Relaxed structures: P21/c Pd7Se2(001) on Fm-3m TbTe(100)

5 cells of Pd7Se2(001) on 8 of TbTe(100), with [2-10] along [001]; the film is strained by +2.5% and −1.3% in the plane and −0.7% along its normal. The learned potential PET-MAD placed the film on the substrate, for up to three pairs of terminations. DFT then relaxed up to 6 Å on each side of the interface, with the rest of the substrate held and the rest of the film rigid, and the same atoms of each slab alone.

The interface (105 Pd, 30 Se, 32 Tb and 32 Te atoms), relaxed in r2SCAN+rVV10:
199
Lattice="8.6907 8.6907 0 -8.6907 8.6907 0 0 0 40.32" pbc="T T F"
Te 0.015 4.304 7.269
Te -4.33 8.649 7.269
Te 0.015 8.649 7.269
Te 4.361 8.649 7.269
Te -4.33 12.995 7.269
Te 0.015 12.995 7.269
Te 4.361 12.995 7.269
Te 0.015 17.34 7.269
Tb -2.158 6.478 7.897
Tb 2.187 6.478 7.897
Tb -6.503 10.823 7.897
Tb -2.158 10.823 7.897
Tb 2.187 10.823 7.897
Tb 6.533 10.823 7.897
Tb -2.158 15.168 7.897
Tb 2.187 15.168 7.897
Tb 0.017 4.301 10.378
Tb -4.329 8.646 10.378
Tb 0.017 8.646 10.378
Tb 4.362 8.646 10.378
Tb -4.329 12.991 10.378
Tb 0.017 12.991 10.378
Tb 4.362 12.991 10.378
Tb 0.017 17.337 10.378
Te -2.155 6.476 10.835
Te 2.191 6.476 10.835
Te -6.5 10.821 10.835
Te -2.155 10.821 10.835
Te 2.191 10.821 10.835
Te 6.536 10.821 10.835
Te -2.155 15.166 10.835
Te 2.191 15.166 10.835
Te 0.032 4.281 13.647
Te -4.3 8.632 13.639
Te 4.342 8.65 13.623
Te -4.326 12.981 13.631
Te 0.027 8.65 13.667
Te 0.019 12.999 13.69
Te 0.015 17.321 13.686
Tb -6.477 10.797 13.827
Tb 6.533 10.796 13.838
Te 4.367 12.998 13.785
Tb -2.126 6.457 13.875
Tb 2.199 6.455 13.907
Tb 2.174 10.816 13.94
Tb -2.179 15.161 13.881
Tb 2.198 15.181 13.928
Tb -2.149 10.824 14.008
Te -6.584 10.783 16.726
Te -2.049 2.203 16.821
Te -1.902 6.613 16.811
Te 6.31 6.618 16.785
Te 2.194 6.438 16.923
Te 2.458 10.868 16.914
Te -6.376 6.52 16.958
Te -2.446 10.839 16.957
Tb -3.981 4.517 17.554
Tb 0.17 4.231 17.831
Tb 8.551 8.608 17.78
Tb 4.248 8.498 18.211
Tb -4.756 9.357 18.713
Tb -3.729 13.139 18.711
Tb 0.083 8.055 18.79
Pd -0.716 10.872 18.947
Tb 1.272 12.942 19.001
Pd -1.728 5.706 19.315
Pd 6.227 9.931 19.253
Pd 2.582 5.548 19.437
Pd -6.725 7.48 19.387
Pd 1.904 10.04 19.423
Se 0.811 1.561 19.934
Se 4.379 11.825 19.925
Se -1.195 14.019 19.895
Pd -4.774 5.592 20.136
Se -2.498 8.372 20.141
Pd -0.963 16.402 20.23
Pd 0.477 3.991 20.401
Pd -2.968 10.898 20.426
Pd 5.007 7.37 20.584
Se 2.544 7.879 20.599
Pd -5.712 11.001 20.85
Pd -2.348 3.88 21.131
Pd 0.492 6.574 21.298
Pd -4.677 8.216 21.341
Pd -0.519 9.346 21.262
Pd 1.019 14.5 21.267
Pd 2.41 11.943 21.382
Pd -3.1 13.425 21.381
Pd -1.075 1.381 21.523
Pd -0.52 12.141 21.489
Pd 4.6 10.023 21.721
Pd -7.426 8.581 21.817
Pd -2.38 6.646 21.925
Pd 2.774 4.873 22.052
Se -0.771 4.9 22.77
Se 0.926 10.558 22.826
Se -4.29 11.836 22.807
Pd -4.452 4.792 22.901
Se -6.028 6.738 22.851
Se 6.141 8.462 22.851
Pd -1.155 15.09 22.91
Pd 0.783 2.893 22.98
Pd 2.304 8.313 22.996
Pd -2.76 9.833 22.996
Pd 4.668 6.377 23.46
Pd -5.645 9.801 23.543
Pd -2.342 2.712 23.554
Pd -0.516 7.984 23.579
Pd 1.196 13.145 23.586
Pd 1.171 5.79 24.092
Pd -4.032 7.499 24.123
Pd 8.152 9.213 24.126
Pd 3.023 10.995 24.063
Pd -2.28 12.722 24.062
Pd 2.898 3.654 24.747
Pd -2.278 5.34 24.692
Pd -0.572 10.564 24.733
Pd 1.146 15.747 24.728
Pd 4.654 8.852 24.754
Se 1.34 1.619 25.276
Se 3.079 6.834 25.276
Se -2.136 8.572 25.276
Se 4.817 12.048 25.276
Se -0.398 13.787 25.276
Pd -0.157 3.609 25.526
Pd 6.795 7.086 25.526
Pd 1.581 8.824 25.526
Pd -3.634 10.562 25.526
Pd 3.319 14.038 25.526
Pd 4.741 5.165 26.074
Pd -0.473 6.903 26.074
Pd -5.688 8.641 26.074
Pd 6.479 10.379 26.074
Pd 1.265 12.117 26.074
Pd 1.897 5.344 26.895
Pd -3.317 7.082 26.895
Pd -8.532 8.821 26.895
Pd 3.635 10.559 26.895
Pd -1.579 12.297 26.895
Pd 2.376 2.568 27.444
Pd -2.838 4.306 27.444
Pd 4.114 7.783 27.444
Pd -1.1 9.521 27.444
Pd 0.638 14.735 27.444
Se -0.446 4.994 27.685
Se -5.66 6.732 27.685
Se 6.507 8.47 27.685
Se 1.293 10.208 27.685
Se -3.922 11.946 27.685
Pd -0.291 2.464 28.204
Pd 1.447 7.678 28.204
Pd -3.768 9.416 28.204
Pd 3.185 12.893 28.204
Pd -2.029 14.631 28.204
Pd 4.025 5.438 28.94
Pd -1.189 7.176 28.94
Pd -6.403 8.915 28.94
Pd 5.764 10.653 28.94
Pd 0.549 12.391 28.94
Pd 1.334 4.354 29.368
Pd -3.88 6.092 29.368
Pd 3.072 9.568 29.368
Pd -2.142 11.306 29.368
Pd -0.404 16.521 29.368
Pd -1.552 4.49 29.804
Pd 5.4 7.966 29.804
Pd 0.186 9.704 29.804
Pd -5.029 11.442 29.804
Pd 1.924 14.918 29.804
Se 0.528 1.296 30.283
Se 2.266 6.51 30.283
Se -2.948 8.248 30.283
Se 4.005 11.725 30.283
Se -1.21 13.463 30.283
Pd 0.14 6.112 31.432
Pd -5.074 7.85 31.432
Pd 7.093 9.588 31.432
Pd 1.878 11.326 31.432
Pd -3.336 13.064 31.432
Pd 0.071 3.244 31.687
Pd 1.809 8.458 31.687
Pd -3.406 10.197 31.687
Pd 3.547 13.673 31.687
Pd -1.668 15.411 31.687
Pd 2.57 4.502 31.807
Pd -2.644 6.24 31.807
Pd -7.859 7.978 31.807
Pd 4.308 9.716 31.807
Pd -0.906 11.455 31.807
Pd -2.798 3.381 31.861
Pd 4.155 6.857 31.861
Pd -1.06 8.595 31.861
Pd -6.274 10.334 31.861
Pd 0.679 13.81 31.861
Se -1.182 4.793 33.076
Se -6.396 6.531 33.076
Se 5.771 8.269 33.076
Se 0.556 10.007 33.076
Se -4.658 11.745 33.076

The strained slab of P21/c Pd7Se2(001) alone (105 Pd and 30 Se atoms), relaxed in r2SCAN+rVV10:
135
Lattice="8.6907 8.6907 0 -8.6907 8.6907 0 0 0 26.88" pbc="T T F"
Se -2.676 8.813 6.605
Se 4.263 12.137 6.635
Se -0.859 13.949 6.69
Pd 4.029 4.366 6.964
Se 2.624 6.374 7.036
Pd -6.373 7.877 6.987
Pd 4.983 9.891 7.002
Pd -0.148 11.706 7.015
Se 0.904 1.173 7.118
Pd -2.167 6.54 7.08
Pd 0.692 3.708 7.637
Pd 2.382 8.872 7.619
Pd -4.762 5.655 7.701
Pd -2.857 10.977 7.713
Pd -1.159 16.19 7.695
Pd -0.731 9.108 8.039
Pd -2.525 3.926 8.073
Pd 4.635 7.27 8.088
Pd 1.049 14.334 8.106
Pd -5.747 10.723 8.15
Pd -1.127 1.521 8.433
Pd 0.578 6.669 8.368
Pd 2.547 11.859 8.356
Pd -4.136 8.327 8.48
Pd -2.448 13.619 8.485
Pd 2.786 5.058 9.235
Pd -7.602 8.506 9.283
Se 1.193 10.008 9.44
Se -0.591 4.742 9.468
Pd 4.71 10.264 9.544
Pd -0.524 11.734 9.586
Pd -2.147 6.593 9.67
Se -5.921 6.651 9.748
Se 6.248 8.377 9.685
Se -4.153 12 9.686
Pd 0.891 2.764 10.165
Pd -4.389 4.521 10.183
Pd 2.598 7.958 10.159
Pd -2.623 9.819 10.207
Pd -0.857 15.048 10.19
Pd 1.402 13.282 10.648
Pd -1.968 2.997 10.691
Pd 4.899 6.318 10.661
Pd -0.232 8.225 10.661
Pd -5.552 9.761 10.684
Pd 1.034 5.722 11.196
Pd 8.047 9.234 11.239
Pd 2.746 10.923 11.219
Pd -4.11 7.481 11.251
Pd -2.355 12.713 11.276
Pd 3.017 3.701 11.74
Pd 1.268 15.863 11.8
Pd 4.671 8.848 11.919
Pd -2.332 5.38 12.038
Pd -0.578 10.602 12.028
Se 1.337 1.675 12.388
Se 3.076 6.889 12.388
Se -2.139 8.628 12.388
Se 4.814 12.104 12.388
Se -0.401 13.842 12.388
Pd -0.16 3.665 12.637
Pd -5.375 5.403 12.637
Pd 6.792 7.141 12.637
Pd 1.578 8.88 12.637
Pd -3.636 10.618 12.637
Pd 4.738 5.22 13.185
Pd -0.476 6.958 13.185
Pd -5.691 8.696 13.185
Pd 6.476 10.435 13.185
Pd 1.262 12.173 13.185
Pd 0.156 0.185 14.006
Pd 1.894 5.4 14.006
Pd -3.32 7.138 14.006
Pd 3.632 10.614 14.006
Pd -1.582 12.352 14.006
Pd 2.373 2.624 14.555
Pd -2.841 4.362 14.555
Pd 4.111 7.838 14.555
Pd -1.103 9.576 14.555
Pd 0.635 14.791 14.555
Se -0.448 5.049 14.796
Se -5.663 6.787 14.796
Se 6.504 8.525 14.796
Se 1.29 10.264 14.796
Se -3.925 12.002 14.796
Pd -0.294 2.519 15.315
Pd 1.444 7.734 15.315
Pd -3.771 9.472 15.315
Pd 3.182 12.948 15.315
Pd -2.032 14.687 15.315
Pd 4.022 5.494 16.051
Pd -1.192 7.232 16.051
Pd -6.407 8.97 16.051
Pd 5.76 10.708 16.051
Pd 0.546 12.446 16.051
Pd 1.331 4.41 16.479
Pd -3.883 6.148 16.479
Pd 3.07 9.624 16.479
Pd -2.145 11.362 16.479
Pd -0.407 16.577 16.479
Pd -1.555 4.545 16.915
Pd 5.397 8.021 16.915
Pd 0.183 9.76 16.915
Pd -5.032 11.498 16.915
Pd 1.921 14.974 16.915
Se 0.525 1.351 17.395
Se 2.263 6.566 17.395
Se -2.951 8.304 17.395
Se 4.002 11.78 17.395
Se -1.213 13.518 17.395
Pd 0.137 6.167 18.543
Pd -5.077 7.905 18.543
Pd 7.09 9.643 18.543
Pd 1.875 11.382 18.543
Pd -3.339 13.12 18.543
Pd 0.068 3.3 18.798
Pd 1.806 8.514 18.798
Pd -3.409 10.252 18.798
Pd 3.544 13.729 18.798
Pd -1.671 15.467 18.798
Pd 2.567 4.558 18.918
Pd -2.648 6.296 18.918
Pd -7.862 8.034 18.918
Pd 4.305 9.772 18.918
Pd -0.909 11.51 18.918
Pd -2.801 3.437 18.972
Pd 4.152 6.913 18.972
Pd -1.062 8.651 18.972
Pd -6.277 10.389 18.972
Pd 0.676 13.866 18.972
Se -1.185 4.848 20.187
Se -6.399 6.586 20.187
Se 5.768 8.325 20.187
Se 0.553 10.063 20.187
Se -4.661 11.801 20.187

The interface (105 Pd, 30 Se, 32 Tb and 32 Te atoms), relaxed in r2SCAN+rVV10:
199
Lattice="8.6907 8.6907 0 -8.6907 8.6907 0 0 0 38.4" pbc="T T F"
Te 0.015 4.304 6.513
Te -4.33 8.649 6.513
Te 0.015 8.649 6.513
Te 4.361 8.649 6.513
Te -4.33 12.995 6.513
Te 0.015 12.995 6.513
Te 4.361 12.995 6.513
Te 0.015 17.34 6.513
Tb -2.158 6.478 7.14
Tb 2.187 6.478 7.14
Tb -6.503 10.823 7.14
Tb -2.158 10.823 7.14
Tb 2.187 10.823 7.14
Tb 6.533 10.823 7.14
Tb -2.158 15.168 7.14
Tb 2.187 15.168 7.14
Tb 0.017 4.301 9.622
Tb -4.329 8.646 9.622
Tb 0.017 8.646 9.622
Tb 4.362 8.646 9.622
Tb -4.329 12.991 9.622
Tb 0.017 12.991 9.622
Tb 4.362 12.991 9.622
Tb 0.017 17.337 9.622
Te -2.155 6.476 10.078
Te 2.191 6.476 10.078
Te -6.5 10.821 10.078
Te -2.155 10.821 10.078
Te 2.191 10.821 10.078
Te 6.536 10.821 10.078
Te -2.155 15.166 10.078
Te 2.191 15.166 10.078
Te 0.048 4.306 12.936
Te 0.023 8.664 12.877
Te 4.357 8.684 12.899
Te -4.337 13.008 12.925
Te -0.009 13.009 12.871
Te -4.322 8.634 12.989
Te 4.356 13.013 12.951
Tb 2.156 15.171 13.034
Te 0.001 17.362 12.959
Tb -2.157 2.166 13.146
Tb -2.118 6.472 13.118
Tb -6.488 10.817 13.135
Tb -2.163 10.827 13.106
Tb -2.173 15.193 13.143
Tb 2.194 6.515 13.173
Tb 2.167 10.85 13.21
Te -6.511 6.559 15.989
Te -2.138 10.8 16.042
Te -1.968 6.461 16.072
Te 6.455 10.744 16.136
Te 2.017 10.954 16.145
Te -2.156 15.092 16.144
Te 2.341 6.49 16.151
Te -6.52 10.792 16.165
Tb -4.207 8.528 16.625
Tb 8.612 8.628 16.918
Tb -4.313 4.349 17.113
Tb 0.11 4.409 17.089
Tb -4.239 12.776 17.342
Tb 0.332 13.317 17.527
Tb 4.207 8.292 17.971
Tb -0.246 9.235 18.074
Pd -2.032 3.326 18.486
Pd -5.708 9.825 18.577
Pd 0.37 1.941 18.749
Pd 1.625 7.043 18.773
Pd -6.624 7.087 18.827
Pd 6.606 6.659 18.914
Se 2.156 4.46 19.021
Se -4.183 6.516 18.964
Pd -3.137 8.863 19.018
Se -1.967 12.743 19.076
Se 4.109 10.914 19.153
Pd -1.257 6.888 19.348
Pd 2.576 13.027 19.322
Pd 6.363 9.411 19.431
Pd 0.213 11.585 19.593
Se -0.093 16.776 19.619
Pd 4.131 5.662 19.691
Pd 2.044 9.605 19.866
Pd -0.069 4.464 20.016
Pd -3.74 11.318 19.992
Pd -3.06 4.9 20.468
Pd 0.282 14.432 20.491
Pd 2.216 2.795 20.761
Pd 4.155 8.134 20.779
Pd -1.303 9.714 20.802
Se 0.473 8.013 20.919
Se -4.99 9.52 21.272
Pd -0.028 1.093 21.43
Se -1.599 3.175 21.485
Pd 1.936 6.071 21.537
Pd -3.244 7.707 21.528
Se 5.666 6.348 21.631
Pd 3.666 11.313 21.564
Pd -1.688 12.781 21.574
Se 2.112 13.39 21.805
Pd -6.641 7.537 21.915
Pd 4.128 4.248 22.137
Pd -0.968 6.091 22.092
Pd 5.919 9.607 22.192
Pd 0.76 11.168 22.162
Pd 0.481 3.702 22.735
Pd 2.221 8.849 22.665
Pd -3.114 10.545 22.685
Pd -1.06 16.046 22.66
Pd -4.577 5.601 22.751
Pd -6.38 10.18 23.262
Pd 4.022 6.777 23.419
Pd -1.168 8.533 23.382
Pd -2.99 3.357 23.476
Pd 0.408 13.739 23.453
Se 4.126 9.97 23.841
Se -1.11 11.652 23.795
Se 2.422 4.787 23.86
Se -2.664 6.605 23.889
Se -7.925 8.313 23.945
Pd -0.767 1.554 24.117
Pd 0.971 6.768 24.117
Pd -4.243 8.507 24.117
Pd 2.709 11.983 24.117
Pd -2.505 13.721 24.117
Pd -1.083 4.847 24.664
Pd -6.297 6.585 24.664
Pd 5.87 8.323 24.664
Pd 0.655 10.062 24.664
Pd -4.559 11.8 24.664
Pd 1.287 3.289 25.486
Pd -3.927 5.027 25.486
Pd 3.026 8.503 25.486
Pd -2.189 10.241 25.486
Pd -0.451 15.456 25.486
Pd 3.504 5.727 26.035
Pd -1.71 7.465 26.035
Pd -6.925 9.204 26.035
Pd 5.242 10.942 26.035
Pd 0.028 12.68 26.035
Se -1.055 2.938 26.276
Se 5.897 6.414 26.276
Se 0.683 8.152 26.276
Se -4.531 9.891 26.276
Se 2.421 13.367 26.276
Pd 0.71 5.686 26.735
Pd -4.504 7.424 26.735
Pd 7.663 9.162 26.735
Pd 2.448 10.901 26.735
Pd -2.766 12.639 26.735
Pd 3.226 3.336 27.413
Pd -1.988 5.075 27.413
Pd 4.964 8.551 27.413
Pd -0.25 10.289 27.413
Pd 1.488 15.503 27.413
Pd 0.74 2.253 28.019
Pd 2.479 7.467 28.019
Pd -2.736 9.206 28.019
Pd 4.217 12.682 28.019
Pd -0.998 14.42 28.019
Pd -2.083 2.393 28.512
Pd 4.869 5.87 28.512
Pd -0.345 7.608 28.512
Pd -5.56 9.346 28.512
Pd 1.393 12.822 28.512
Se 2.364 5.064 29.013
Se -2.85 6.802 29.013
Se -8.065 8.54 29.013
Se 4.102 10.279 29.013
Se -1.112 12.017 29.013
Pd -0.021 4.639 29.182
Pd -5.236 6.377 29.182
Pd 6.931 8.115 29.182
Pd 1.717 9.853 29.182
Pd -3.498 11.591 29.182
Pd 2.471 2.759 30.254
Pd -2.743 4.497 30.254
Pd 4.209 7.973 30.254
Pd -1.005 9.711 30.254
Pd 0.733 14.925 30.254
Pd -0.141 1.643 30.612
Pd 1.597 6.858 30.612
Pd -3.617 8.596 30.612
Pd 3.336 12.072 30.612
Pd -1.879 13.81 30.612
Pd 3.97 4.977 30.937
Pd -1.244 6.715 30.937
Pd -6.459 8.454 30.937
Pd 5.708 10.192 30.937
Pd 0.494 11.93 30.937
Pd 0.56 4.407 31.679
Pd -4.654 6.145 31.679
Pd 7.513 7.883 31.679
Pd 2.298 9.622 31.679
Pd -2.916 11.36 31.679
Se -1.508 3.216 31.924
Se 5.444 6.692 31.924
Se 0.23 8.43 31.924
Se -4.985 10.169 31.924
Se 1.968 13.645 31.924

The strained slab of P21/c Pd7Se2(001) alone (105 Pd and 30 Se atoms), relaxed in r2SCAN+rVV10:
135
Lattice="8.6907 8.6907 0 -8.6907 8.6907 0 0 0 26.88" pbc="T T F"
Se 0.203 0.216 6.721
Se 1.94 5.431 6.722
Se -3.274 7.168 6.72
Se 3.678 10.643 6.721
Se -1.535 12.384 6.718
Pd -0.202 2.313 7.952
Pd -0.101 5.18 7.982
Pd -5.315 6.919 7.982
Pd 1.536 7.527 7.954
Pd 6.853 8.657 7.983
Pd -3.676 9.265 7.951
Pd 1.638 10.395 7.983
Pd -3.576 12.135 7.981
Pd 3.276 12.741 7.951
Pd -1.939 14.48 7.952
Pd 3.877 5.925 8.108
Pd -1.338 7.662 8.107
Pd -6.552 9.401 8.109
Pd 5.615 11.139 8.107
Pd 0.401 12.878 8.107
Pd 2.211 3.629 8.404
Pd -3.003 5.367 8.403
Pd 3.949 8.843 8.405
Pd -1.264 10.583 8.401
Pd 0.473 15.796 8.405
Se -1.538 3.727 9.472
Se 5.417 7.204 9.472
Se 0.199 8.943 9.472
Se -5.01 10.681 9.47
Se 1.94 14.155 9.47
Pd 0.094 0.665 10.009
Pd 1.832 5.879 10.009
Pd -3.383 7.618 10.008
Pd 3.57 11.094 10.008
Pd -1.644 12.832 10.008
Pd 4.244 4.279 10.426
Pd -0.971 6.018 10.427
Pd -6.185 7.755 10.427
Pd 5.982 9.494 10.426
Pd 0.768 11.232 10.427
Pd 0.487 3.528 10.878
Pd -4.727 5.266 10.878
Pd 2.225 8.743 10.877
Pd -2.989 10.481 10.879
Pd -1.25 15.696 10.879
Pd -2.87 3.283 11.544
Pd 4.083 6.759 11.543
Pd -1.132 8.497 11.544
Pd -6.345 10.236 11.541
Pd 0.607 13.712 11.543
Se 2.398 4.802 12.124
Se -2.817 6.54 12.123
Se -8.03 8.279 12.124
Se 4.135 10.016 12.123
Se -1.078 11.755 12.124
Pd -0.811 1.578 12.358
Pd 0.927 6.793 12.358
Pd -4.287 8.531 12.358
Pd 2.665 12.007 12.358
Pd -2.549 13.745 12.358
Pd -1.127 4.871 12.905
Pd -6.341 6.61 12.905
Pd 5.826 8.348 12.905
Pd 0.611 10.086 12.905
Pd -4.603 11.824 12.905
Pd 1.244 3.313 13.727
Pd -3.971 5.051 13.727
Pd 2.982 8.527 13.727
Pd -2.233 10.266 13.727
Pd -0.495 15.48 13.727
Pd 3.46 5.752 14.276
Pd -1.754 7.49 14.276
Pd -6.969 9.228 14.276
Pd 5.198 10.966 14.276
Pd -0.016 12.704 14.276
Se -1.099 2.962 14.517
Se 5.853 6.439 14.517
Se 0.639 8.177 14.517
Se -4.575 9.915 14.517
Se 2.377 13.391 14.517
Pd 0.666 5.71 14.977
Pd -4.548 7.449 14.977
Pd 7.619 9.187 14.977
Pd 2.405 10.925 14.977
Pd -2.81 12.663 14.977
Pd 3.182 3.361 15.655
Pd -2.032 5.099 15.655
Pd 4.92 8.575 15.655
Pd -0.294 10.313 15.655
Pd 1.444 15.528 15.655
Pd 0.697 2.277 16.26
Pd 2.435 7.492 16.26
Pd -2.78 9.23 16.26
Pd 4.173 12.706 16.26
Pd -1.042 14.444 16.26
Pd -2.127 2.418 16.753
Pd 4.825 5.894 16.753
Pd -0.389 7.632 16.753
Pd -5.604 9.37 16.753
Pd 1.349 12.847 16.753
Se 2.32 5.088 17.254
Se -2.894 6.827 17.254
Se -8.109 8.565 17.254
Se 4.058 10.303 17.254
Se -1.156 12.041 17.254
Pd -0.065 4.663 17.424
Pd -5.28 6.401 17.424
Pd 6.887 8.139 17.424
Pd 1.673 9.878 17.424
Pd -3.542 11.616 17.424
Pd 2.427 2.783 18.495
Pd -2.787 4.521 18.495
Pd 4.166 7.997 18.495
Pd -1.049 9.735 18.495
Pd 0.689 14.95 18.495
Pd -0.185 1.668 18.853
Pd 1.554 6.882 18.853
Pd -3.661 8.62 18.853
Pd 3.292 12.097 18.853
Pd -1.923 13.835 18.853
Pd 3.927 5.002 19.179
Pd -1.288 6.74 19.179
Pd -6.502 8.478 19.179
Pd 5.665 10.216 19.179
Pd 0.45 11.954 19.179
Pd 0.516 4.431 19.921
Pd -4.698 6.17 19.921
Pd 7.469 7.908 19.921
Pd 2.254 9.646 19.921
Pd -2.96 11.384 19.921
Se -1.552 3.24 20.165
Se 5.4 6.717 20.165
Se 0.186 8.455 20.165
Se -5.029 10.193 20.165
Se 1.924 13.669 20.165
